Relaxed structures: amorphous SiO2/HfO2 with an oxide layer of 75% B and 25% Ta

Each slab has the added oxide between SiO2 below and HfO2 above. Learned potentials melted, quenched and relaxed it. DFT then relaxed only its middle, for up to 12 steps.

A slab (B6Hf24O110Si24Ta2), relaxed in r2SCAN:
166
Lattice="10.5 0 0 0 10.5 0 0 0 29" pbc="T T F"
O 3.696 0.195 5.288
O 1.957 2.213 5.326
O 0.95 10.071 5.375
O 6.264 9.827 5.488
Si 2.177 0.62 5.748
O 7.103 7.134 5.661
O 8.821 9.131 5.671
O 6.562 4.452 5.756
O 1.336 4.87 5.842
O 9.173 5.46 5.752
O 0.394 7.495 6.003
Si 5.102 0.3 6.144
O 3.919 3.954 6.1
Si 7.304 8.705 6.116
Si 2.313 3.588 6.192
Si 7.601 5.665 6.198
Si 10.387 9.056 6.159
O 5.554 1.892 6.264
Si 0.138 5.901 6.353
Si 5.445 3.518 6.558
O 2.238 0.575 7.356
O 4.855 10.169 7.629
O 2.057 3.175 7.739
O 6.982 8.707 7.729
O 10.259 9.547 7.702
O 7.612 5.646 7.821
O 0.058 5.784 7.967
O 5.776 3.847 8.148
Si 1.889 1.726 8.424
O 4.657 7.613 8.534
Si 5.565 8.991 8.494
O 0.335 1.472 8.82
Si 6.919 4.729 8.952
Si 10.296 10.442 9.03
O 8.726 0.547 9.241
O 8.014 3.495 9.297
O 2.112 6.848 9.277
Si 0.634 6.137 9.45
Si 3.522 7.5 9.747
O 2.735 1.256 9.764
Si 8.018 1.954 9.828
O 6.446 1.501 9.921
O 5.961 9.397 10.003
O 6.431 5.54 10.21
O 3.183 9.057 10.195
O 10.083 7.108 10.268
O 0.438 9.741 10.287
O 0.771 4.796 10.373
Si 3.169 0.065 10.773
Si 6.082 0.253 10.886
O 4.195 6.627 10.937
O 8.623 1.99 11.34
O 4.567 0.455 11.464
Si 5.429 5.701 11.475
Si 9.811 7.257 11.891
Si 0.405 9.864 11.898
O 7.277 0.141 11.996
B 8.499 0.785 11.964
O 5.007 4.224 12.019
Si 0.711 4.763 12.016
O 2.001 0.011 12.068
O 8.361 7.814 12.32
O 9.654 0.186 12.437
O 0.411 8.362 12.442
O 2.15 5.291 12.518
O 10.07 5.809 12.517
O 0.357 3.336 12.643
O 6.27 6.343 12.66
Si 7.15 7.485 13.377
B 2.419 0.162 13.543
Si 4.557 4.042 13.584
O 6.113 8.73 13.564
B 2.6 5.731 13.742
B 10.069 3.125 13.775
O 8.765 3.408 13.834
O 3.511 10.043 13.892
O 3.57 2.865 13.991
O 3.947 5.505 14.019
O 1.411 0.748 14.18
O 5.719 3.672 14.724
O 1.846 6.329 14.68
O 7.712 7.015 14.799
O 0.214 2.63 14.889
Ta 5.058 9.438 14.996
B 1.29 1.838 15.054
O 7.881 1.266 15.279
Hf 7.575 3.26 15.445
O 5.142 0.761 15.686
O 2.198 2.007 16.041
Hf 4.173 2.6 15.963
O 4.172 8.226 16.01
O 8.384 4.924 16.178
O 6.518 9.137 16.246
Si 8.039 6.497 16.33
Hf 2.471 6.214 16.602
O 3.404 4.279 16.762
Hf 7.059 0.514 16.9
O 9.167 7.399 17.06
O 6.694 6.537 17.326
O 6.854 2.58 17.392
O 1.748 7.888 17.354
O 1.072 5.156 17.625
O 8.79 10.461 17.655
O 3.794 2.02 17.933
O 4.015 6.578 17.929
Hf 5.353 8.242 17.935
O 0.279 2.235 18.015
Hf 1.976 3.113 18.096
B 1.952 8.97 18.161
O 5.573 10.272 18.37
O 0.777 9.643 18.497
Ta 9.141 8.815 18.557
O 3.198 9.41 18.59
O 7.338 8.358 18.834
O 8.487 4.659 19.16
Hf 4.085 0.723 19.393
Hf 7.278 3.063 19.354
Hf 7.356 6.255 19.406
Hf 0.081 0.874 19.473
O 5.871 4.671 19.499
Hf 0.631 5.849 19.503
Hf 4.044 5.556 19.612
O 2.305 4.402 19.678
O 2.08 1.643 19.826
O 9.389 7.074 19.813
O 5.439 7.203 19.897
O 5.607 1.989 20.003
O 8.953 2.055 19.976
O 2.085 7.001 19.965
O 9.349 9.78 20.095
O 0.372 0.702 21.604
O 3.869 0.702 21.603
O 7.373 0.703 21.603
O 0.374 5.952 21.602
O 3.876 5.953 21.603
O 7.378 5.953 21.6
O 0.377 3.23 21.802
O 3.877 3.23 21.803
O 7.379 3.231 21.8
O 0.376 8.48 21.798
O 3.876 8.482 21.798
O 7.375 8.48 21.795
Hf 2.126 2.118 22.089
Hf 5.629 2.12 22.088
Hf 9.127 2.118 22.089
Hf 2.126 7.369 22.085
Hf 5.625 7.369 22.083
Hf 9.126 7.368 22.082
Hf 0.376 4.704 23.189
Hf 3.877 4.704 23.19
Hf 7.379 4.708 23.188
Hf 0.374 9.955 23.188
Hf 3.875 9.956 23.188
Hf 7.375 9.953 23.187
O 2.123 0.75 23.562
O 5.623 0.751 23.56
O 9.124 0.751 23.564
O 2.126 3.558 23.617
O 5.63 3.561 23.614
O 9.127 3.561 23.614
O 2.127 6 23.558
O 5.629 6.001 23.557
O 9.126 6.004 23.561
O 2.125 8.809 23.61
O 5.626 8.809 23.611
O 9.123 8.81 23.607

A slab (B6Hf24O110Si24Ta2), relaxed in r2SCAN:
166
Lattice="10.5 0 0 0 10.5 0 0 0 29" pbc="T T F"
O 8.274 3.358 5.202
O 6.327 1.685 5.283
O 5.627 4.313 5.517
O 10.084 5.055 5.611
O 4.597 10.316 5.643
O 1.891 0.118 5.742
Si 6.782 3.162 5.774
O 0.167 2.249 5.916
O 9.786 10.264 6.043
Si 9.652 3.538 6.058
O 1.067 7.062 6.064
O 9.02 7.674 6.083
O 7.184 9.766 6.145
Si 5.993 0.391 6.211
O 3.271 8.268 6.283
Si 0.534 0.724 6.445
O 3.303 5.57 6.358
Si 10.114 6.482 6.421
Si 3.222 9.884 6.363
Si 8.67 9.215 6.574
Si 4.653 4.762 6.783
Si 2.508 6.942 6.775
O 6.888 3.154 7.402
O 4.352 3.371 7.619
O 9.363 3.619 7.641
O 5.704 0.952 7.735
O 5.41 5.811 7.749
O 3.261 10.345 7.915
O 9.987 6.098 8.013
O 0.81 0.624 8.075
Si 5.638 2.513 8.208
O 8.748 9.251 8.195
O 2.224 7.022 8.368
Si 9.175 4.836 8.68
O 6.569 7.898 8.693
O 7.698 5.417 8.944
Si 6.348 6.304 8.949
Si 2.168 0.381 8.965
Si 7.686 8.87 9.375
Si 1.268 6.903 9.628
O 2.509 1.784 9.71
O 5.769 2.76 9.778
O 6.985 10.186 10.038
O 9.82 4.325 10.066
O 2.314 9.755 10.123
O 0.321 7.914 10.222
O 1.642 5.476 10.287
O 5.493 6.101 10.306
O 8.208 7.988 10.636
Si 0.552 4.577 11.096
Si 2.511 2.168 11.302
Si 5.523 2.818 11.385
O 4.712 9.983 11.408
Si 3.078 9.871 11.549
Si 6.282 10.399 11.495
O 1.289 3.21 11.554
O 3.932 2.834 11.662
O 6.308 1.48 11.923
Si 5.573 5.81 11.896
O 6.005 4.232 12.039
O 2.461 0.771 12.157
Si 7.834 7.914 12.209
O 10.46 5.468 12.29
O 2.792 8.514 12.361
O 6.726 6.769 12.494
O 7.193 9.438 12.53
O 4.182 6.229 12.64
O 9.109 7.33 13.044
B 9.649 6.074 13.195
Si 3.532 7.521 13.418
O 4.734 8.373 14.082
O 9.425 5.327 14.347
O 8.397 2.446 14.447
O 0.659 2.879 14.386
O 2.447 7.048 14.539
O 5.888 1.212 14.816
O 1.099 8.955 14.892
O 9.646 10.349 14.919
B 0.478 10.162 15.06
Hf 7.747 0.476 15.172
Ta 9.53 3.616 15.153
O 1.328 0.736 15.328
B 1.565 7.765 15.342
B 0.878 2.004 15.423
Si 5.263 8.884 15.526
O 6.843 9.211 15.51
B 4.895 1.013 15.7
O 4.447 10.239 16.004
O 4.354 2.05 16.446
O 1.161 7.25 16.549
O 0.335 2.558 16.592
O 4.78 7.756 16.597
O 8.461 4.266 16.693
O 7.821 1.238 16.969
B 8.725 5.499 17.233
O 7.81 6.525 17.218
O 9.858 5.663 18
O 0.263 0.236 18.284
Hf 4.247 2.635 18.258
O 2.434 3.647 18.339
O 6.067 3.815 18.321
O 6.321 9.025 18.407
Hf 7.604 2.36 18.506
Hf 0.774 7.496 18.458
Hf 4.29 7.935 18.452
O 2.425 8.793 18.45
O 9.416 8.392 18.552
Hf 0.885 2.123 18.681
O 9.531 3.017 18.825
Ta 7.609 7.612 18.776
O 2.895 1.247 18.949
O 3.241 6.344 18.949
O 5.666 1.408 19.105
O 5.804 6.772 19.326
O 8.029 0.815 19.801
Hf 9.654 4.74 19.917
Hf 2.473 4.86 19.943
O 0.785 6.072 19.939
Hf 9.712 10.141 19.887
Hf 6.173 4.917 19.992
O 8.04 6.099 19.95
Hf 2.31 10.157 19.955
Hf 6.241 10.251 19.997
O 4.326 9.259 20.271
O 0.861 3.579 20.442
O 7.733 3.65 20.438
O 4.333 3.891 20.367
O 0.763 8.781 20.413
O 0.734 0.947 20.496
O 7.8 8.831 20.466
O 2.567 4.809 22.089
O 6.069 4.813 22.09
O 9.56 4.814 22.091
O 2.567 10.058 22.084
O 6.068 10.062 22.086
O 9.559 10.062 22.085
O 2.571 2.283 22.28
O 6.072 2.285 22.285
O 9.57 2.286 22.283
O 2.57 7.532 22.282
O 6.07 7.534 22.286
O 9.569 7.535 22.283
Hf 0.821 3.398 22.571
Hf 4.321 3.398 22.571
Hf 7.82 3.403 22.574
Hf 0.821 8.646 22.567
Hf 4.322 8.647 22.568
Hf 7.819 8.652 22.571
Hf 2.571 0.811 23.667
Hf 6.071 0.812 23.671
Hf 9.569 0.813 23.669
Hf 2.57 6.061 23.672
Hf 6.071 6.063 23.675
Hf 9.569 6.064 23.674
O 0.819 4.768 24.042
O 4.32 4.767 24.044
O 0.818 10.017 24.037
O 4.319 10.017 24.039
O 7.818 10.018 24.047
O 0.822 1.958 24.096
O 4.32 1.958 24.097
O 7.821 1.96 24.098
O 7.818 4.769 24.053
O 0.821 7.21 24.097
O 4.319 7.21 24.099
O 7.821 7.211 24.1

A slab (B6Hf24O110Si24Ta2), relaxed in r2SCAN:
166
Lattice="10.5 0 0 0 10.5 0 0 0 29" pbc="T T F"
O 10.432 10.447 5.107
O 2.629 0.649 5.207
O 0.204 5.222 5.205
O 7.85 9.579 5.23
O 2.8 4.302 5.324
O 0.784 2.546 5.385
O 5.471 4.987 5.436
O 8.093 5.905 5.396
O 6.049 7.687 5.589
O 9.876 7.841 5.558
O 5.212 10.276 5.604
Si 1.084 0.961 5.688
Si 1.238 4.073 5.786
Si 9.383 9.387 5.8
O 4.524 2.376 5.92
Si 6.55 6.152 5.903
Si 9.622 6.257 5.905
Si 4.257 4.004 6.019
Si 6.425 9.243 5.988
Si 4.026 0.804 6.076
O 1.032 0.646 7.276
O 1.184 4.244 7.398
O 9.28 9.691 7.405
O 6.723 6.075 7.497
O 9.85 6.064 7.524
O 3.598 0.367 7.609
O 4.113 4.438 7.577
O 6.734 9.429 7.59
O 4.077 7.257 8.077
Si 2.177 0.593 8.398
O 7.815 1.216 8.444
Si 0.467 5.274 8.418
Si 8.024 10.09 8.353
Si 5.534 6.646 8.637
O 5.628 2.714 8.723
O 1.537 6.517 8.78
O 2.17 9.295 8.828
Si 4.653 3.973 8.998
Si 2.685 7.718 8.974
Si 7.021 2.24 9.417
O 5.4 5.278 9.515
O 10.391 4.425 9.623
O 2.076 1.466 9.723
O 7.88 3.581 9.703
O 8.298 9.467 9.799
O 5.811 7.686 9.912
O 3.43 3.651 9.994
O 3.235 7.452 10.499
Si 9.153 4.037 10.583
O 6.665 1.452 10.785
Si 2.686 2.509 10.837
Si 4.724 7.468 11.146
O 9.518 2.705 11.437
Si 8.61 9.258 11.361
O 8.984 5.312 11.533
O 1.532 3.162 11.745
O 10.176 9.496 11.684
O 3.747 1.795 11.835
O 8.207 7.777 11.823
O 5.16 6.131 11.924
B 6.837 0.812 11.97
O 7.707 10.315 12.204
O 5.452 3.786 12.251
O 4.623 8.614 12.309
Si 0.228 2.58 12.508
B 4.726 4.976 12.459
O 2.227 9.759 12.465
Si 8.755 6.482 12.618
Si 4.864 2.394 12.848
Si 0.671 10.01 12.853
O 0.531 1.091 12.955
O 6.029 1.23 13.023
O 3.638 4.902 13.258
Si 3.398 9.008 13.299
O 7.573 5.918 13.548
O 10.082 6.908 13.457
O 10.285 3.392 13.837
O 2.522 7.742 13.961
O 0.365 9.283 14.284
O 4.405 2.473 14.421
O 8.862 1.62 14.514
O 4.048 9.893 14.489
B 9.447 2.857 14.777
B 7.155 5.66 14.802
Ta 0.86 7.48 14.781
O 5.978 5.054 15.045
B 7.763 1.128 15.147
Hf 4.071 4.581 15.181
O 0.813 5.586 15.235
O 7.444 10.32 15.352
Hf 5.062 0.75 15.474
O 2.123 3.566 15.576
O 6.824 2.049 15.676
O 9.194 3.51 15.936
O 7.963 6.05 15.854
B 1.341 4.61 15.964
O 3.336 6.229 15.992
O 0.975 7.853 16.78
O 3.784 1.266 17.023
O 4.187 3.917 17.145
O 5.763 0.036 17.217
O 8.9 8.158 17.246
O 0.943 1.351 17.324
Hf 7.816 2.978 17.286
O 6.431 7.938 17.301
O 1.313 4.683 17.388
Hf 7.666 9.798 17.424
O 8.593 1.097 17.5
Hf 2.434 2.661 17.55
Ta 7.726 6.544 17.654
Hf 2.639 6.882 17.663
O 6.878 4.736 17.844
O 3.537 8.563 18.121
O 6.283 2.422 18.668
O 9.335 6.205 18.678
Hf 10.4 8.251 18.716
Hf 4.967 1.029 18.823
Hf 10.252 1.093 18.81
O 9.22 3.151 18.776
O 4.24 6.128 18.762
Hf 5.097 4.245 18.883
Hf 5.207 7.946 18.909
Hf 0.04 4.606 18.97
O 9.081 9.794 19.05
O 3.767 2.665 19.28
O 1.294 6.515 19.268
O 1.217 2.882 19.354
O 1.054 9.827 19.373
O 6.267 9.848 19.375
O 6.845 6.668 19.509
O 5.277 4.736 20.942
O 5.205 8.147 20.903
O 10.493 1.135 21.013
O 0.086 4.689 20.982
O 10.457 7.994 20.979
O 5.354 1.167 21.143
O 2.619 4.67 21.145
O 2.542 8.132 21.086
O 2.559 1.014 21.231
Hf 1.719 2.878 21.373
O 7.814 4.371 21.435
Hf 1.512 6.333 21.392
Hf 6.545 9.827 21.379
Hf 1.43 9.829 21.456
Hf 6.755 6.197 21.562
O 7.79 8.223 21.606
O 7.865 0.739 22.031
Hf 6.666 2.676 22.521
Hf 4.029 8.105 22.5
Hf 9.393 4.556 22.619
Hf 4.148 4.806 22.654
Hf 9.451 7.898 22.657
Hf 4.081 0.919 22.753
Hf 9.626 1.219 22.752
O 3.305 2.883 22.823
O 0.389 2.882 22.899
O 5.377 6.635 22.936
O 5.324 9.642 22.949
O 0.199 6.308 22.961
O 2.885 6.423 22.99
O 8.259 6.249 23.08
O 2.774 9.766 23.062
O 10.297 9.793 23.105
O 5.837 4.162 23.441
O 8.476 2.829 23.461
O 5.606 1.609 23.761

A slab (B6Hf24O110Si24Ta2), relaxed in r2SCAN:
166
Lattice="10.5 0 0 0 10.5 0 0 0 29" pbc="T T F"
O 8.019 7.15 5.246
O 6.321 9.27 5.351
O 5.318 6.712 5.497
O 4.869 4.063 5.638
O 8.17 0.663 5.701
Si 6.573 7.713 5.824
O 5.598 1.404 5.873
O 0.346 6.641 5.893
Si 6.651 0.181 6.138
O 3.066 2.214 6.051
O 2.818 5.676 6.144
Si 4.449 5.534 6.238
O 0.367 1.914 6.289
Si 9.285 6.987 6.284
Si 4.62 2.615 6.371
O 8.524 3.012 6.47
Si 9.27 1.555 6.566
O 1.88 10.378 6.616
Si 1.857 1.486 6.848
Si 1.638 6.504 6.895
O 9.398 8.479 6.937
O 8.886 5.684 7.167
O 2.342 7.92 7.215
O 6.735 7.722 7.444
Si 8.494 4.187 7.583
O 6.513 10.289 7.736
O 4.791 5.529 7.834
Si 1.972 9.331 7.85
O 9.37 0.597 7.889
O 4.869 2.918 7.972
Si 9.541 9.507 8.193
O 7.057 4.287 8.283
O 2.27 1.735 8.436
O 1.124 5.967 8.361
O 9.59 3.572 8.611
Si 5.484 4.293 8.628
Si 6.81 8.898 8.553
O 0.569 9.319 8.686
O 3.149 9.835 8.842
O 8.323 9.06 9.178
Si 2.819 0.794 9.603
Si 1.61 5.52 9.822
O 5.835 8.438 9.759
O 2.605 4.231 9.903
O 5.173 4.172 10.195
Si 9.647 3.936 10.279
O 3.825 1.822 10.41
O 2.284 6.872 10.4
O 1.688 0.335 10.649
O 0.247 5.095 10.552
Si 3.797 3.453 10.709
O 8.254 4.577 10.85
O 10.1 2.655 11.197
Si 5.814 7.974 11.318
O 6.756 6.695 11.593
Si 2.665 7.355 11.893
O 4.258 7.804 11.86
Si 7.706 5.447 12.124
O 6.268 9.345 12.113
Si 1.769 10.315 12.165
O 3.702 3.766 12.281
O 1.74 8.673 12.286
O 3.283 0.138 12.667
Si 0.177 2.395 12.717
O 2.401 6.042 12.797
O 0.751 0.837 12.906
O 9.004 5.937 12.955
O 1.285 3.536 13.052
O 6.865 4.449 13.092
Ta 5.03 10.323 13.161
Si 2.601 4.47 13.282
O 5.555 1.482 13.75
O 9.51 2.511 13.814
B 9.484 6.772 13.931
O 9.032 8.028 14.074
B 6.226 4.619 14.292
O 8.712 0.475 14.697
O 5.728 5.835 14.656
O 4.884 9.39 14.681
O 3.154 4.528 14.774
O 10.478 6.326 14.806
B 9.286 1.7 14.909
O 6.073 3.556 15.18
Si 5.47 2.064 15.326
O 2.663 7.15 15.514
Hf 9.035 9.297 15.601
O 0.616 9.143 15.675
O 3.952 2.051 15.918
Hf 4.17 5.916 15.88
O 6.292 0.958 16.173
O 9.689 2.091 16.153
Ta 0.987 6.903 16.311
O 7.397 8.44 16.381
Hf 5.694 9.543 16.538
O 5.001 7.635 16.786
B 1.217 9.521 16.835
O 1.508 5.436 17.392
O 1.327 0.276 17.457
O 10.008 7.189 17.509
O 9.322 10.069 17.516
O 5.012 5.317 17.625
O 7.825 5.372 17.565
O 1.694 8.5 17.594
O 4.148 10.332 17.625
Hf 3.119 1.627 17.682
Hf 6.628 6.911 17.851
Hf 10.082 1.66 18.026
O 1.467 2.733 18.245
O 8.062 1.34 18.643
O 4.224 2.75 18.741
O 6.301 9.029 18.667
B 9.666 7.294 18.886
O 8.252 7.625 18.983
O 9.777 3.436 19.076
Hf 1.166 4.548 19.132
B 6.979 1.829 19.281
Hf 8.222 4.654 19.304
Hf 8.472 9.674 19.261
O 6.743 3.185 19.421
Hf 4.799 4.461 19.392
Hf 1.453 9.526 19.46
Hf 4.564 9.713 19.503
O 10.239 8.428 19.616
O 9.995 5.972 19.657
O 10.194 0.491 19.82
O 2.93 0.581 19.787
O 2.966 5.258 19.789
O 6.427 5.865 19.813
O 3.106 8.469 19.802
O 6.227 0.839 19.904
O 1.247 4.67 21.514
O 4.742 4.672 21.517
O 8.252 4.674 21.516
O 1.242 9.921 21.509
O 4.752 9.922 21.51
O 8.246 9.924 21.509
O 1.251 1.949 21.697
O 8.248 1.949 21.703
O 4.745 1.95 21.703
O 1.248 7.196 21.707
O 4.747 7.198 21.705
O 8.245 7.198 21.705
Hf 2.997 0.832 21.988
Hf 6.496 0.833 21.991
Hf 9.998 0.83 21.989
Hf 2.997 6.079 21.999
Hf 6.496 6.082 21.996
Hf 9.996 6.08 21.999
Hf 1.249 3.414 23.095
Hf 4.746 3.415 23.098
Hf 8.25 3.415 23.096
Hf 1.247 8.665 23.094
Hf 4.748 8.667 23.093
Hf 8.247 8.669 23.094
O 2.997 2.262 23.523
O 6.496 2.268 23.519
O 10 2.265 23.516
O 2.992 4.705 23.473
O 6.497 4.708 23.467
O 10.001 4.708 23.474
O 2.999 7.516 23.525
O 6.495 7.519 23.523
O 9.995 7.518 23.522
O 2.994 9.956 23.456
O 6.499 9.961 23.465
O 9.996 9.96 23.464

A slab (B6Hf24O110Si24Ta2), relaxed in r2SCAN:
166
Lattice="10.5 0 0 0 10.5 0 0 0 29" pbc="T T F"
O 5.676 0.878 5.218
O 5.989 3.707 5.351
O 4.788 8.552 5.434
O 7.83 5.786 5.626
O 5.156 6.067 5.981
Si 5.198 10.013 6.037
Si 5.959 2.256 6.101
Si 6.423 5.077 6.127
O -0.001 6.681 6.073
O 2.629 6.923 6.113
Si 4.192 7.309 6.34
O 2.158 2.069 6.495
O 1.403 4.589 6.49
Si 8.938 6.659 6.481
O 8.448 8.192 6.474
O 8.978 0.225 6.709
O 7.445 2.252 6.724
O 3.774 10.405 6.707
Si 1.363 6.176 6.813
O 10.113 2.678 7.016
O 6.44 9.789 7.059
O 4.737 2.256 7.201
Si 1.163 3.161 7.177
Si 3.377 1.341 7.291
Si 8.837 1.728 7.321
Si 8.029 9.513 7.267
O 6.666 4.734 7.721
O 4.245 7.67 7.938
O 8.926 6.031 7.991
O 1.363 6.406 8.441
O 6.693 7.176 8.562
O 1.645 3.34 8.732
Si 7.486 5.762 8.675
O 2.813 1.052 8.788
O 8.643 1.626 8.929
O 8.263 9.516 8.877
Si 5.213 7.354 9.178
Si 2.328 2.293 9.734
Si 8.836 0.225 9.803
Si 1.311 6.919 9.916
O 4.6 6.091 10.004
O 10.258 7.366 10.225
O 5.295 8.613 10.224
O 3.674 2.941 10.332
O 7.635 5.43 10.257
O 1.867 8.438 10.304
O 10.325 10.178 10.258
O 2.091 5.857 10.857
Si 0.35 8.78 10.862
O 1.291 2.101 10.976
O 8.121 0.411 11.206
Si 3.642 6.019 11.338
Si 4.123 3.16 11.849
Si 7.587 5.932 11.826
O 5.608 2.616 12.028
O 6.54 7.131 12.094
Ta 5.264 8.646 12.12
O 3.902 10.04 12.09
O 4.025 4.72 12.222
O 3.849 7.315 12.247
O 9.001 6.432 12.406
O 0.207 8.487 12.465
Si 1.463 2.167 12.591
O 7.256 4.591 12.68
Si 7.836 0.39 12.799
O 3.103 2.339 12.848
O 6.524 9.95 12.882
Si 6.719 3.153 13.076
O 1.25 0.712 13.217
O 7.786 1.973 13.187
O 0.674 3.366 13.332
Si 10.109 7.175 13.295
O 0.721 6.008 13.645
Hf 3.031 10.418 13.736
O 8.956 10.366 13.83
O 4.573 8.761 14.274
Si 0.507 4.585 14.39
O 5.971 3.226 14.528
O 9.639 7.809 14.692
O 1.744 9.182 14.764
O 4.036 0.984 15.123
O 9.521 4.567 15.055
Hf 10.153 9.693 15.186
O 6.077 7.23 15.37
B 5.059 8.153 15.365
O 1.573 4.386 15.633
O 0.622 0.842 15.927
Ta 5.296 2.088 15.851
O 7.604 5.543 15.99
O 6.905 1.083 16.072
O 2.58 6.479 16.087
B 8.872 5.036 16.163
B 6.524 6.305 16.284
B 2.185 5.264 16.459
Hf 2.298 8.369 16.46
O 4.337 3.57 16.595
O 4.429 8.49 16.589
B 1.486 1.015 16.897
O 0.419 8.37 16.987
O 9.15 10.052 17.197
O 9.435 4.942 17.415
O 2.276 10.419 17.398
O 5.836 6.131 17.491
O 1.704 2.174 17.574
Hf 7.413 0.225 17.735
O 5.081 1.579 17.88
O 2.396 4.954 17.857
O 6.65 8.862 17.922
Hf 3.313 3.058 18.165
Hf 4.837 8.01 18.539
O 8.538 7.263 18.589
O 2.727 8.12 18.608
Hf 9.959 8.76 18.676
B 7.46 8.158 19.031
O 7.29 1.501 19.25
Hf 9.555 5.457 19.291
Hf 6.029 5.393 19.398
O 0.407 7.041 19.427
Hf 2.591 10.283 19.392
Hf 2.176 6.148 19.533
O 3.4 1.595 19.644
O 4.204 6.351 19.614
O 4.76 3.744 19.739
O 6.479 7.357 19.673
O 8.074 9.271 19.747
Hf 5.496 1.686 19.894
O 0.806 4.562 19.936
O 7.779 4.552 19.892
O 4.456 9.603 19.87
O 0.756 9.705 19.917
O 2.512 0.324 21.586
O 6.011 0.327 21.587
O 9.504 0.329 21.588
O 2.513 5.574 21.586
O 6.01 5.577 21.585
O 9.504 5.577 21.586
O 2.516 3.048 21.778
O 6.016 3.05 21.783
O 9.516 3.052 21.783
O 2.517 8.298 21.779
O 6.017 8.301 21.784
O 9.515 8.302 21.783
Hf 0.766 4.164 22.07
Hf 4.266 4.165 22.07
Hf 7.765 4.168 22.073
Hf 0.767 9.414 22.07
Hf 4.267 9.415 22.071
Hf 7.765 9.418 22.075
Hf 2.516 1.578 23.17
Hf 6.016 1.58 23.173
Hf 9.515 1.581 23.172
Hf 2.517 6.828 23.168
Hf 6.016 6.828 23.172
Hf 9.515 6.831 23.171
O 0.763 0.285 23.54
O 4.267 0.285 23.543
O 7.761 0.288 23.547
O 0.763 5.535 23.538
O 4.266 5.534 23.541
O 7.761 5.537 23.545
O 0.769 2.726 23.596
O 4.264 2.727 23.597
O 7.767 2.73 23.599
O 0.768 7.976 23.596
O 4.266 7.976 23.597
O 7.767 7.979 23.599
